Relaxed structures from a DFT study of an adlayer of SiH3 on Si-terminated Mo5Si3(110)

They can include metastable forms and reference structures, such as a clean host or a free molecule. Learned potentials proposed many of the starting structures, and made any amorphous part.

A slab (H24Mo30Si32), relaxed in rev-vdW-DF2 with the first 21 atoms held:
86
Lattice="10.0396 0 0 -0.743 10.012 0 0 0 22.5" pbc="T T F"
Si 9.141 0.834 6
Si 7.344 2.503 6
Si 5.547 4.172 6
Si 3.75 5.84 6
Si 1.953 7.509 6
Si 0.156 9.178 6
Mo 6.842 0.161 7.01
Mo 1.4 1.508 7.01
Mo 3.248 3.498 7.01
Mo 7.846 4.845 7.01
Mo -0.346 6.835 7.01
Mo 4.251 8.183 7.01
Si 4.121 0.834 7.129
Si 0.527 4.172 7.129
Si 6.973 7.509 7.129
Mo 8.93 2.409 8.058
Mo 5.758 2.597 8.058
Mo 5.335 5.746 8.058
Mo 2.164 5.935 8.058
Mo 1.741 9.083 8.058
Mo 8.61 9.272 8.058
Mo 5.018 0.003 9.431
Si 0.76 0.83 9.364
Si 7.479 0.846 9.382
Si 3.874 4.177 9.372
Si 7.214 4.167 9.384
Mo 9.665 5.001 9.438
Mo 7.854 6.684 9.413
Si 0.274 7.513 9.365
Si 3.625 7.493 9.366
Mo 6.084 8.341 9.405
Mo 3.232 1.655 9.474
Mo 1.412 3.348 9.489
Mo 5.335 5.747 10.738
Mo 1.747 9.059 10.738
Mo 8.596 9.282 10.745
Mo 8.928 2.429 10.815
Mo 5.763 2.573 10.756
Mo 2.14 5.939 10.789
Si 6.955 7.519 11.722
Mo 4.227 8.153 11.75
Mo 6.893 0.125 11.818
Si 4.227 0.79 11.813
Mo 1.435 1.445 11.771
Mo 3.234 3.557 11.807
Si 0.409 4.218 11.814
Mo 7.78 4.89 11.848
Mo -0.35 6.859 11.762
Si 5.507 4.138 12.711
Si 0.126 9.125 12.716
Si 9.2 0.831 12.898
Si 7.298 2.502 12.87
Si 3.863 5.906 12.879
Si 1.942 7.52 12.972
H 6.973 0.024 13.631
H 1.593 1.569 13.573
H 3.059 3.431 13.625
H 7.698 5.017 13.673
Si 3.104 0.985 13.829
Si 1.525 3.967 13.826
Si 5.101 8.88 13.943
Si 8.804 6.186 13.983
H 2.039 9.679 14.425
H 1.776 5.264 14.483
H 7.918 7.054 14.822
H 6.026 8.074 14.801
H 3.48 1.91 14.938
H 1.045 3.024 14.88
H 4.324 9.716 14.926
H 9.556 5.339 14.974
Si 6.742 2.533 15.184
Si 4.486 5.699 15.174
Si 9.574 0.677 15.256
H 5.288 2.829 15.32
H 5.964 5.578 15.357
Si 1.575 7.598 15.399
H 0.995 0.476 15.49
H 0.142 8.015 15.513
H 6.949 1.202 15.828
H 3.81 4.523 15.804
H 7.511 3.59 15.903
H 4.082 6.932 15.919
H 8.073 9.551 15.856
H 9.24 1.941 15.98
H 2.407 8.591 16.144
H 1.688 6.318 16.164

A slab (H27Mo30Si33), relaxed in rev-vdW-DF2 with the first 21 atoms held:
90
Lattice="10.0396 0 0 -0.743 10.012 0 0 0 22.5" pbc="T T F"
Si 9.141 0.834 6
Si 7.344 2.503 6
Si 5.547 4.172 6
Si 3.75 5.84 6
Si 1.953 7.509 6
Si 0.156 9.178 6
Mo 6.842 0.161 7.01
Mo 1.4 1.508 7.01
Mo 3.248 3.498 7.01
Mo 7.846 4.845 7.01
Mo -0.346 6.835 7.01
Mo 4.251 8.183 7.01
Si 4.121 0.834 7.129
Si 0.527 4.172 7.129
Si 6.973 7.509 7.129
Mo 8.93 2.409 8.058
Mo 5.758 2.597 8.058
Mo 5.335 5.746 8.058
Mo 2.164 5.935 8.058
Mo 1.741 9.083 8.058
Mo 8.61 9.272 8.058
Mo 5.017 0.013 9.444
Si 0.735 0.842 9.365
Si 7.46 0.855 9.377
Mo 3.237 1.667 9.409
Mo 1.422 3.337 9.404
Si 3.896 4.173 9.389
Si 7.203 4.165 9.384
Mo -0.358 5.002 9.41
Mo 7.868 6.675 9.384
Si 0.278 7.522 9.377
Si 3.639 7.525 9.419
Mo 6.097 8.34 9.424
Mo 8.903 2.418 10.767
Mo 5.741 2.619 10.813
Mo 5.331 5.76 10.809
Mo 2.207 5.902 10.75
Mo 1.709 9.118 10.779
Mo 8.601 9.266 10.808
Si 4.14 0.847 11.73
Mo 1.395 1.486 11.725
Si 0.533 4.151 11.692
Si 7.064 7.408 11.704
Mo 6.938 0.184 11.791
Mo 3.245 3.494 11.841
Mo 7.85 4.796 11.793
Mo -0.328 6.806 11.811
Mo 4.249 8.239 11.962
Si 1.906 7.506 12.682
Si 9.234 1.041 12.909
Si 7.215 2.49 12.922
Si 5.56 4.287 12.909
Si 3.675 5.856 12.938
Si 0.07 9.199 12.902
H 6.731 9.838 13.496
H 3.164 3.422 13.643
H -0.017 6.547 13.557
H 7.146 7.519 13.576
Si 5.917 8.439 13.746
Si 1.875 2.442 13.913
Si 8.749 5.564 13.96
Si 3.295 8.928 14.158
H 1.928 7.885 14.277
H 3.264 0.162 14.362
H 0.916 3.398 14.547
H 4.515 2.207 14.611
Si 5.917 1.825 14.896
H 9.592 4.756 14.883
H 8.121 6.588 14.855
H 5.832 0.338 15.072
H 2.522 1.772 15.086
H 1.337 5.716 15.117
Si 9.069 1.581 15.245
Si 5.935 4.915 15.199
Si 2.807 5.529 15.202
H 5.967 8.561 15.236
H 5.853 6.402 15.291
Si -0.051 8.769 15.279
H 0.317 7.348 15.529
H 3.644 8.401 15.511
H 8.737 2.996 15.552
H 7.317 4.486 15.575
H 3.02 4.13 15.656
H 8.604 8.932 15.816
H 8.027 0.712 15.867
H 0.322 1.296 15.933
H 0.906 9.59 16.079
H 6.269 2.34 16.252
H 5.049 4.393 16.275
H 3.329 6.433 16.267

A slab (H27Mo30Si33), relaxed in rev-vdW-DF2 with the first 21 atoms held:
90
Lattice="10.0396 0 0 -0.743 10.012 0 0 0 22.5" pbc="T T F"
Si 9.141 0.834 6
Si 7.344 2.503 6
Si 5.547 4.172 6
Si 3.75 5.84 6
Si 1.953 7.509 6
Si 0.156 9.178 6
Mo 6.842 0.161 7.01
Mo 1.4 1.508 7.01
Mo 3.248 3.498 7.01
Mo 7.846 4.845 7.01
Mo -0.346 6.835 7.01
Mo 4.251 8.183 7.01
Si 4.121 0.834 7.129
Si 0.527 4.172 7.129
Si 6.973 7.509 7.129
Mo 8.93 2.409 8.058
Mo 5.758 2.597 8.058
Mo 5.335 5.746 8.058
Mo 2.164 5.935 8.058
Mo 1.741 9.083 8.058
Mo 8.61 9.272 8.058
Si 0.786 0.833 9.398
Si 7.476 0.845 9.375
Mo 3.247 1.665 9.426
Mo 1.419 3.345 9.446
Si 3.875 4.168 9.424
Si 7.206 4.176 9.361
Mo -0.362 5.001 9.41
Mo 7.863 6.684 9.41
Si 0.277 7.52 9.374
Si 3.625 7.474 9.39
Mo 6.076 8.341 9.411
Mo 4.264 10.01 9.412
Mo 8.933 2.415 10.805
Mo 5.806 2.608 10.764
Mo 5.322 5.759 10.781
Mo 2.138 5.925 10.84
Mo 1.751 9.056 10.759
Mo 8.605 9.28 10.76
Si 4.139 0.86 11.73
Mo 7.839 4.848 11.744
Si 6.955 7.53 11.706
Mo 6.856 0.2 11.772
Si 0.468 4.163 11.778
Mo -0.362 6.828 11.803
Mo 4.231 8.218 11.815
Mo 1.43 1.431 11.878
Mo 3.241 3.508 11.934
Si 0.146 9.105 12.733
Si 5.638 4.216 12.784
Si 9.133 0.752 12.923
Si 3.848 5.872 12.926
Si 7.37 2.513 12.952
Si 1.945 7.521 12.976
H 0.946 1.816 13.527
H 0.228 4.037 13.469
H -0.451 6.89 13.605
H 4.205 8.285 13.605
Si 1.747 3.933 13.944
Si 8.457 5.768 13.966
Si 5.505 9.241 13.96
Si 2.309 0.664 14.129
H 5.146 1.627 14.245
Si 4.218 2.781 14.158
H 2.755 9.785 14.177
H 1.705 5.316 14.486
H 6.335 8.199 14.628
H 7.633 6.689 14.797
H 3.031 1.827 14.929
H 9.369 5.072 14.933
H 1.428 3.073 15.135
H 4.73 9.875 15.075
Si 9.026 0.191 15.26
H 1.431 0.395 15.306
Si 7.422 2.989 15.309
Si 4.406 6.134 15.271
H 7.061 4.435 15.414
Si 1.525 7.588 15.406
H 8.479 8.74 15.432
H 4.198 3.523 15.454
H 5.866 5.98 15.492
H 0.046 7.741 15.476
H 7.586 0.462 15.575
H 4.059 7.547 15.616
H 8.785 2.865 15.909
H 2.148 8.737 16.125
H 6.445 2.258 16.17
H 1.829 6.378 16.218
H 9.795 0.917 16.307
H 3.695 5.278 16.255

A slab (H27Mo30Si33), relaxed in rev-vdW-DF2 with the first 21 atoms held:
90
Lattice="10.0396 0 0 -0.743 10.012 0 0 0 22.5" pbc="T T F"
Si 9.141 0.834 6
Si 7.344 2.503 6
Si 5.547 4.172 6
Si 3.75 5.84 6
Si 1.953 7.509 6
Si 0.156 9.178 6
Mo 6.842 0.161 7.01
Mo 1.4 1.508 7.01
Mo 3.248 3.498 7.01
Mo 7.846 4.845 7.01
Mo -0.346 6.835 7.01
Mo 4.251 8.183 7.01
Si 4.121 0.834 7.129
Si 0.527 4.172 7.129
Si 6.973 7.509 7.129
Mo 8.93 2.409 8.058
Mo 5.758 2.597 8.058
Mo 5.335 5.746 8.058
Mo 2.164 5.935 8.058
Mo 1.741 9.083 8.058
Mo 8.61 9.272 8.058
Mo 5.005 0.012 9.418
Si 0.756 0.836 9.387
Si 7.462 0.856 9.384
Mo 3.229 1.661 9.42
Mo 1.421 3.343 9.415
Si 3.871 4.197 9.375
Si 7.208 4.162 9.385
Mo -0.36 4.995 9.405
Mo 7.87 6.676 9.405
Si 0.288 7.523 9.38
Si 3.605 7.507 9.366
Mo 6.081 8.333 9.437
Mo 8.93 2.404 10.787
Mo 5.744 2.594 10.799
Mo 5.358 5.74 10.792
Mo 2.178 5.961 10.794
Mo 1.715 9.113 10.804
Mo 8.596 9.259 10.791
Si 0.553 4.168 11.699
Mo 4.216 8.139 11.729
Mo 6.878 0.121 11.785
Si 4.145 0.819 11.751
Mo 1.422 1.5 11.825
Mo 3.291 3.539 11.758
Mo 7.872 4.766 11.828
Mo -0.277 6.822 11.774
Si 7.079 7.397 11.763
Si 9.169 0.972 12.901
Si 7.199 2.435 12.879
Si 5.531 4.252 12.934
Si 1.961 7.654 12.92
Si 0.013 9.144 12.915
Si 3.638 5.836 12.955
H 6.951 7.437 13.479
H 6.585 9.718 13.49
H 1.5 1.528 13.617
H 8.148 4.536 13.581
Si 5.645 8.36 13.663
Si 2.305 2.94 13.912
Si 9.06 5.885 13.928
H 4.708 1.576 14.409
H 1.19 3.765 14.467
H 2.92 0.312 14.599
H 8.014 6.551 14.749
Si 6.106 1.692 14.896
H -0.169 5.118 14.911
Si 2.486 8.912 14.923
H 2.964 2.341 15.114
H 8.938 3.273 15.143
H 5.786 8.347 15.147
Si 9.324 1.84 15.178
Si 5.995 4.869 15.234
Si -0.635 8.767 15.203
H 6.555 0.348 15.336
Si 2.905 5.785 15.279
H 5.96 6.353 15.312
H 7.915 8.741 15.263
H 3.932 8.874 15.255
H 1.482 6.171 15.445
H 7.355 4.417 15.632
H -0.111 7.437 15.632
H 0.682 1.785 15.686
H 3.013 4.41 15.837
H 3.724 6.685 16.143
H 8.459 1.167 16.188
H 6.14 2.494 16.152
H 1.82 8.55 16.208
H -0.176 9.743 16.225
H 5.043 4.377 16.26

A slab (H27Mo30Si33), relaxed in rev-vdW-DF2 with the first 21 atoms held:
90
Lattice="10.0396 0 0 -0.743 10.012 0 0 0 22.5" pbc="T T F"
Si 9.141 0.834 6
Si 7.344 2.503 6
Si 5.547 4.172 6
Si 3.75 5.84 6
Si 1.953 7.509 6
Si 0.156 9.178 6
Mo 6.842 0.161 7.01
Mo 1.4 1.508 7.01
Mo 3.248 3.498 7.01
Mo 7.846 4.845 7.01
Mo -0.346 6.835 7.01
Mo 4.251 8.183 7.01
Si 4.121 0.834 7.129
Si 0.527 4.172 7.129
Si 6.973 7.509 7.129
Mo 8.93 2.409 8.058
Mo 5.758 2.597 8.058
Mo 5.335 5.746 8.058
Mo 2.164 5.935 8.058
Mo 1.741 9.083 8.058
Mo 8.61 9.272 8.058
Si 0.287 7.518 9.341
Si 0.775 0.825 9.413
Si 7.465 0.838 9.355
Mo 3.224 1.667 9.42
Mo 1.41 3.34 9.421
Si 3.87 4.155 9.429
Si 7.217 4.158 9.353
Mo -0.369 5.014 9.385
Si 3.613 7.497 9.358
Mo 6.061 8.344 9.439
Mo 4.988 0.005 9.473
Mo 7.842 6.699 9.513
Mo 5.754 2.604 10.741
Mo 8.915 2.373 10.768
Mo 5.334 5.763 10.772
Mo 2.218 5.933 10.794
Mo 1.7 9.07 10.758
Mo 8.577 9.233 10.76
Si 0.491 4.144 11.683
Mo -0.181 6.739 11.746
Mo 6.847 0.209 11.786
Si 4.01 0.936 11.772
Mo 7.869 4.803 11.753
Mo 4.209 8.175 11.795
Mo 1.359 1.411 11.929
Si 6.842 7.601 11.887
Mo 3.132 3.512 11.994
Si 5.592 4.162 12.725
Si 0.141 9.037 12.764
Si 7.413 2.532 12.886
Si 3.866 5.846 12.923
Si 9.078 0.601 12.968
Si 1.967 7.468 12.989
H 0.417 1.739 13.42
H -0.078 6.304 13.442
H 6.763 0.107 13.557
H 7.925 4.977 13.57
Si 8.209 6.598 13.555
H 4.374 8.291 13.56
Si 4.364 9.952 13.682
H 0.032 3.889 13.865
Si 1.539 3.865 14.049
Si 2.146 0.719 14.184
Si 4.115 2.876 14.209
H 5.239 1.837 14.298
H 2.501 9.669 14.259
H 1.697 5.246 14.597
H 6.251 6.512 14.677
H 3.154 1.713 14.957
H 8.307 6.75 15.028
Si 4.817 6.319 15.062
Si 7.565 2.932 15.247
H 4.524 9.826 15.161
H 1.608 2.995 15.276
Si 8.214 9.819 15.274
H 1.287 0.587 15.406
Si 1.714 7.305 15.42
H 6.829 9.258 15.395
H 4.099 3.596 15.518
H 6.864 4.225 15.496
H 4.388 7.668 15.543
H 0.286 6.926 15.634
H 9.149 8.718 15.62
H 8.966 3.086 15.741
H 6.878 1.877 16.056
H 1.946 8.62 16.103
H 4.764 5.401 16.233
H 2.523 6.322 16.202
H 9.126 0.855 16.318

A slab (H30Mo30Si34), relaxed in rev-vdW-DF2 with the first 21 atoms held:
94
Lattice="10.0396 0 0 -0.743 10.012 0 0 0 22.5" pbc="T T F"
Si 9.141 0.834 6
Si 7.344 2.503 6
Si 5.547 4.172 6
Si 3.75 5.84 6
Si 1.953 7.509 6
Si 0.156 9.178 6
Mo 6.842 0.161 7.01
Mo 1.4 1.508 7.01
Mo 3.248 3.498 7.01
Mo 7.846 4.845 7.01
Mo -0.346 6.835 7.01
Mo 4.251 8.183 7.01
Si 4.121 0.834 7.129
Si 0.527 4.172 7.129
Si 6.973 7.509 7.129
Mo 8.93 2.409 8.058
Mo 5.758 2.597 8.058
Mo 5.335 5.746 8.058
Mo 2.164 5.935 8.058
Mo 1.741 9.083 8.058
Mo 8.61 9.272 8.058
Si 0.775 0.833 9.404
Si 7.469 0.849 9.372
Mo 3.231 1.668 9.412
Mo 1.418 3.337 9.384
Si 3.874 4.165 9.411
Si 7.208 4.166 9.356
Mo 9.664 5.005 9.371
Si 0.275 7.517 9.367
Si 3.628 7.508 9.354
Mo 5.007 0.006 9.453
Mo 7.855 6.68 9.485
Mo 6.074 8.341 9.492
Mo 8.928 2.373 10.807
Mo 5.768 2.627 10.75
Mo 5.324 5.773 10.773
Mo 2.219 5.976 10.757
Mo 1.707 9.078 10.751
Mo 8.588 9.271 10.762
Si 0.539 4.158 11.573
Si 4.067 0.911 11.723
Mo 6.853 0.214 11.835
Mo 7.876 4.781 11.771
Mo -0.293 6.758 11.807
Mo 4.17 8.189 11.812
Mo 1.431 1.464 11.902
Mo 3.175 3.54 11.926
Si 6.938 7.5 11.897
Si 5.625 4.231 12.749
Si 0.11 9.08 12.729
Si 7.357 2.508 12.948
Si 9.145 0.738 12.96
Si 3.842 5.872 12.965
Si 1.916 7.502 12.966
H 0.885 1.907 13.532
H 9.368 6.928 13.517
H 7.899 4.909 13.553
H 4.272 8.242 13.589
H 6.193 9.968 13.587
Si 4.479 9.899 13.717
Si 9.533 5.21 13.791
Si 1.635 3.784 13.864
H -0.096 3.638 14.022
Si 2.232 0.648 14.103
Si 4.173 2.875 14.113
H 5.153 1.694 14.194
H 1.315 5.284 14.215
Si 7.06 7.582 14.245
H 2.669 9.699 14.235
H 8.147 8.571 14.47
H 3.099 1.768 14.868
H 7.457 6.353 14.985
H 5.861 8.099 14.967
H 4.62 9.79 15.201
H 1.409 0.476 15.336
Si 7.205 3.084 15.323
H 1.673 3.257 15.274
H 6.678 4.47 15.259
H 9.345 5.437 15.252
H -0.094 7.897 15.309
Si 9.205 0.616 15.409
H 4.213 3.539 15.447
Si 4.119 6.025 15.366
Si 1.369 7.624 15.37
H 7.737 0.645 15.723
H 3.823 7.46 15.678
H 5.474 5.739 15.903
H 9.853 1.814 16.006
H 6.252 2.284 16.149
H 8.473 3.218 16.091
H 3.16 5.203 16.149
H 1.48 6.384 16.19
H 1.998 8.717 16.17
H 8.998 9.459 16.16

A slab (H30Mo30Si34), relaxed in rev-vdW-DF2 with the first 21 atoms held:
94
Lattice="10.0396 0 0 -0.743 10.012 0 0 0 22.5" pbc="T T F"
Si 9.141 0.834 6
Si 7.344 2.503 6
Si 5.547 4.172 6
Si 3.75 5.84 6
Si 1.953 7.509 6
Si 0.156 9.178 6
Mo 6.842 0.161 7.01
Mo 1.4 1.508 7.01
Mo 3.248 3.498 7.01
Mo 7.846 4.845 7.01
Mo -0.346 6.835 7.01
Mo 4.251 8.183 7.01
Si 4.121 0.834 7.129
Si 0.527 4.172 7.129
Si 6.973 7.509 7.129
Mo 8.93 2.409 8.058
Mo 5.758 2.597 8.058
Mo 5.335 5.746 8.058
Mo 2.164 5.935 8.058
Mo 1.741 9.083 8.058
Mo 8.61 9.272 8.058
Si 7.448 0.849 9.438
Si 0.773 0.859 9.382
Mo 3.234 1.674 9.417
Mo 1.414 3.356 9.428
Si 3.875 4.176 9.417
Si 7.217 4.184 9.358
Mo -0.363 5.005 9.401
Mo 7.87 6.702 9.398
Si 0.288 7.51 9.374
Si 3.629 7.471 9.366
Mo 6.073 8.347 9.4
Mo 5.005 0.012 9.475
Mo 5.81 2.624 10.741
Mo 1.741 9.074 10.745
Mo 8.64 9.31 10.736
Mo 8.923 2.383 10.832
Mo 5.318 5.762 10.78
Mo 2.149 5.938 10.819
Si 0.488 4.152 11.743
Mo 7.838 4.892 11.735
Si 6.95 7.527 11.671
Si 4.08 0.954 11.751
Mo -0.367 6.807 11.801
Mo 4.153 8.195 11.779
Mo 1.455 1.443 11.856
Mo 3.234 3.573 11.918
Mo 6.987 0.098 12.012
Si 0.134 9.106 12.705
Si 5.673 4.227 12.779
Si 3.896 5.915 12.949
Si 9.234 0.823 13.01
Si 7.514 2.64 12.996
Si 1.89 7.491 12.96
H 6.651 1.085 13.449
H 0.257 3.988 13.43
H 0.976 1.917 13.484
H -0.309 6.656 13.619
H 4.077 8.274 13.557
Si 4.377 9.927 13.668
Si 1.771 4.012 13.904
Si 8.514 5.628 14.014
Si 2.259 0.751 14.092
Si 4.226 2.957 14.139
H 6.184 7.287 14.096
Si 6.835 8.646 14.075
H 8.307 8.412 14.236
H 2.549 9.658 14.211
H 5.147 1.774 14.312
H 1.662 5.392 14.434
H 3.087 1.773 14.925
H 9.404 4.757 14.851
H 7.881 6.495 15.042
H 1.543 3.149 15.112
H 1.333 0.428 15.231
H 6.888 4.552 15.154
H 4.456 9.84 15.153
Si 4.354 6.194 15.329
H -0.061 8.012 15.348
Si 7.332 3.138 15.41
Si 1.387 7.654 15.381
H 6.423 9.146 15.43
Si 9.349 0.849 15.474
H 4.093 3.602 15.479
H 4.112 7.642 15.604
H 7.891 1.112 15.781
H 5.713 5.861 15.831
H 0.052 1.996 16.06
H 6.21 2.479 16.148
H 2.099 8.721 16.15
H 3.392 5.441 16.182
H 1.481 6.414 16.204
H 8.906 9.617 16.24
H 8.465 3.311 16.359

A slab (H30Mo30Si34), relaxed in rev-vdW-DF2 with the first 21 atoms held:
94
Lattice="10.0396 0 0 -0.743 10.012 0 0 0 22.5" pbc="T T F"
Si 9.141 0.834 6
Si 7.344 2.503 6
Si 5.547 4.172 6
Si 3.75 5.84 6
Si 1.953 7.509 6
Si 0.156 9.178 6
Mo 6.842 0.161 7.01
Mo 1.4 1.508 7.01
Mo 3.248 3.498 7.01
Mo 7.846 4.845 7.01
Mo -0.346 6.835 7.01
Mo 4.251 8.183 7.01
Si 4.121 0.834 7.129
Si 0.527 4.172 7.129
Si 6.973 7.509 7.129
Mo 8.93 2.409 8.058
Mo 5.758 2.597 8.058
Mo 5.335 5.746 8.058
Mo 2.164 5.935 8.058
Mo 1.741 9.083 8.058
Mo 8.61 9.272 8.058
Si 0.778 0.83 9.404
Si 7.471 0.845 9.364
Mo 3.232 1.667 9.411
Mo 1.419 3.336 9.387
Si 3.875 4.167 9.411
Si 7.21 4.162 9.361
Mo 9.665 5.005 9.37
Si 0.276 7.516 9.361
Si 3.626 7.509 9.361
Mo 5.005 0.004 9.455
Mo 7.858 6.682 9.482
Mo 6.076 8.342 9.496
Mo 1.699 9.074 10.749
Mo 8.922 2.367 10.802
Mo 5.763 2.62 10.757
Mo 5.328 5.767 10.781
Mo 2.221 5.967 10.759
Mo 8.582 9.269 10.755
Si 0.53 4.15 11.573
Si 4.049 0.895 11.727
Mo 6.809 0.245 11.807
Mo 7.874 4.822 11.777
Mo -0.26 6.76 11.795
Mo 4.2 8.144 11.84
Mo 1.408 1.458 11.911
Mo 3.179 3.512 11.916
Si 6.976 7.54 11.899
Si 5.62 4.222 12.749
Si 0.106 9.072 12.732
Si 9.102 0.709 12.931
Si 7.377 2.549 12.938
Si 3.821 5.825 12.995
Si 1.948 7.503 12.969
H 0.846 1.882 13.543
H 7.846 5.063 13.544
H 9.476 6.92 13.516
H 6.798 0.142 13.58
H 4.445 8.135 13.599
Si 4.408 9.839 13.711
Si 1.626 3.771 13.847
Si 9.518 5.204 13.788
H -0.139 3.639 14.015
Si 2.183 0.641 14.127
Si 4.173 2.835 14.101
H 5.151 1.668 14.227
H 1.3 5.269 14.206
Si 6.903 7.434 14.248
H 2.621 9.679 14.21
H 6.012 6.266 14.468
H 3.081 1.752 14.865
H 8.155 7.142 14.998
H 6.296 8.592 14.966
H 1.63 3.22 15.247
H 9.334 5.449 15.247
H 4.551 9.737 15.196
Si 9.022 0.501 15.339
Si 7.255 3.13 15.312
H 6.863 4.564 15.268
H -0.02 8.051 15.308
H 1.391 0.455 15.374
H 4.176 3.522 15.426
Si 4.061 5.845 15.443
Si 1.407 7.644 15.37
H 7.576 0.697 15.671
H 3.967 7.314 15.737
H 8.651 9.176 15.867
H 9.795 1.519 16.095
H 6.242 2.417 16.144
H 8.543 3.126 16.063
H 2.911 5.166 16.102
H 5.256 5.344 16.177
H 1.392 6.404 16.195
H 2.143 8.676 16.162

A slab (H30Mo30Si34), relaxed in rev-vdW-DF2 with the first 21 atoms held:
94
Lattice="10.0396 0 0 -0.743 10.012 0 0 0 22.5" pbc="T T F"
Si 9.141 0.834 6
Si 7.344 2.503 6
Si 5.547 4.172 6
Si 3.75 5.84 6
Si 1.953 7.509 6
Si 0.156 9.178 6
Mo 6.842 0.161 7.01
Mo 1.4 1.508 7.01
Mo 3.248 3.498 7.01
Mo 7.846 4.845 7.01
Mo -0.346 6.835 7.01
Mo 4.251 8.183 7.01
Si 4.121 0.834 7.129
Si 0.527 4.172 7.129
Si 6.973 7.509 7.129
Mo 8.93 2.409 8.058
Mo 5.758 2.597 8.058
Mo 5.335 5.746 8.058
Mo 2.164 5.935 8.058
Mo 1.741 9.083 8.058
Mo 8.61 9.272 8.058
Si 7.477 0.834 9.338
Si 0.769 0.823 9.439
Mo 3.233 1.651 9.405
Mo 1.426 3.326 9.395
Si 3.852 4.203 9.395
Si 7.202 4.169 9.38
Mo -0.37 4.982 9.385
Mo 7.882 6.667 9.441
Si 0.297 7.523 9.371
Si 3.581 7.522 9.361
Mo 4.298 10.007 9.372
Mo 6.119 8.324 9.505
Mo 8.844 2.335 10.773
Mo 5.726 2.677 10.814
Mo 5.325 5.787 10.8
Mo 2.159 5.945 10.808
Mo 1.727 9.089 10.803
Mo 8.601 9.24 10.818
Si 4.157 0.761 11.633
Si 0.566 4.121 11.589
Mo 6.746 0.32 11.741
Mo 7.898 4.804 11.849
Mo -0.172 6.834 11.807
Mo 4.264 8.115 11.759
Mo 3.358 3.419 11.856
Si 7.152 7.347 11.85
Mo 1.235 1.574 12.001
Si 5.573 4.354 12.925
Si 3.581 5.773 12.877
Si 0.049 9.182 12.948
Si 8.983 0.797 12.983
Si 7.205 2.535 12.952
Si 2.092 7.756 12.973
H 6.169 0.304 13.39
H 7.68 5.452 13.459
H 0.061 6.571 13.546
H 4.564 8.029 13.54
Si 6.101 8.637 13.479
H 3.729 3.079 13.581
H 3.995 0.508 13.818
Si 2.944 1.597 13.78
Si 9.389 5.088 13.76
H 0.916 4.576 13.896
Si 0.68 2.929 13.972
H 9.245 3.281 14.283
H 6.271 8.676 14.95
H 4.797 2.15 15.037
H 6.144 6.613 14.983
H 8.201 7.56 15.004
Si 6.276 2.094 15.146
Si -0.509 8.227 15.134
H 2.799 1.876 15.245
Si 6.118 5.132 15.172
H 9.294 5.319 15.225
Si 3.048 5.459 15.187
H 0.492 7.142 15.281
Si 2.504 8.632 15.276
Si 9.062 0.94 15.426
H 1.219 3.096 15.359
H 3.936 9.046 15.406
H 6.58 0.667 15.467
H 7.501 4.689 15.465
H 1.612 5.692 15.513
H 1.65 9.838 15.505
H 3.352 4.052 15.569
H 0.502 0.993 15.671
H 8.566 2.214 16.027
H 3.843 6.386 16.035
H 7.703 9.866 16.236
H 6.571 2.852 16.392
H 5.368 4.83 16.418
H 2.208 7.79 16.464
H -0.415 8.875 16.472

A slab (H30Mo30Si34), relaxed in rev-vdW-DF2 with the first 21 atoms held:
94
Lattice="10.0396 0 0 -0.743 10.012 0 0 0 22.5" pbc="T T F"
Si 9.141 0.834 6
Si 7.344 2.503 6
Si 5.547 4.172 6
Si 3.75 5.84 6
Si 1.953 7.509 6
Si 0.156 9.178 6
Mo 6.842 0.161 7.01
Mo 1.4 1.508 7.01
Mo 3.248 3.498 7.01
Mo 7.846 4.845 7.01
Mo -0.346 6.835 7.01
Mo 4.251 8.183 7.01
Si 4.121 0.834 7.129
Si 0.527 4.172 7.129
Si 6.973 7.509 7.129
Mo 8.93 2.409 8.058
Mo 5.758 2.597 8.058
Mo 5.335 5.746 8.058
Mo 2.164 5.935 8.058
Mo 1.741 9.083 8.058
Mo 8.61 9.272 8.058
Si 7.467 0.845 9.341
Si 3.621 7.505 9.345
Si 0.77 0.841 9.425
Mo 1.437 3.329 9.382
Si 3.879 4.198 9.37
Si 7.211 4.17 9.364
Mo -0.358 4.992 9.377
Mo 7.89 6.671 9.429
Si 0.283 7.523 9.387
Mo 4.287 10.002 9.408
Mo 3.236 1.635 9.505
Mo 6.108 8.316 9.5
Mo 8.856 2.382 10.763
Mo 5.739 2.621 10.768
Mo 5.369 5.788 10.758
Mo 2.196 5.979 10.771
Mo 1.673 9.108 10.787
Mo 8.63 9.302 10.818
Si 0.593 4.16 11.571
Mo 6.87 0.159 11.728
Si 4.255 0.747 11.806
Mo 3.366 3.574 11.807
Mo 7.891 4.735 11.808
Si 7.167 7.369 11.828
Mo 4.098 8.21 11.768
Mo -0.25 6.784 11.862
Mo 1.258 1.612 12
Si 9.033 0.939 12.928
Si 7.106 2.422 12.906
Si 5.603 4.39 12.882
Si 3.642 5.895 12.886
Si 1.941 7.7 13.022
Si -0.088 9.11 12.959
H 1.571 0.543 13.415
H 9.154 6.982 13.471
Si 5.823 8.287 13.488
H 4.109 8.65 13.456
H 6.277 9.869 13.507
Si 3.154 1.755 13.562
H 3.618 3.358 13.581
H 7.876 4.953 13.555
Si 9.511 5.264 13.776
Si 0.843 3.103 13.908
H 1.085 4.731 13.955
H 9.399 3.441 14.217
H 5.447 0.546 14.881
H 3.16 1.64 15.037
Si 6.063 1.891 15.044
H 5.843 8.181 14.971
H 6.854 6.289 15.085
H 7.992 7.844 15.101
Si 6.253 4.929 15.164
H 9.305 5.39 15.245
Si 3.101 5.588 15.21
Si 9.373 8.393 15.237
Si 9.127 1.195 15.337
H 4.945 2.837 15.335
H 1.4 3.056 15.303
H 0.266 7.236 15.318
Si 2.325 8.573 15.327
H 7.384 3.982 15.425
H 3.75 9.002 15.442
H 1.518 9.829 15.418
H 0.545 0.978 15.603
H 3.458 4.183 15.564
H 1.692 5.752 15.67
H 8.298 0.122 15.968
H 3.934 6.535 16.01
H 8.825 2.468 16.053
H 6.797 1.854 16.336
H 5.444 4.88 16.411
H 2.01 7.856 16.593
H -0.543 8.998 16.594
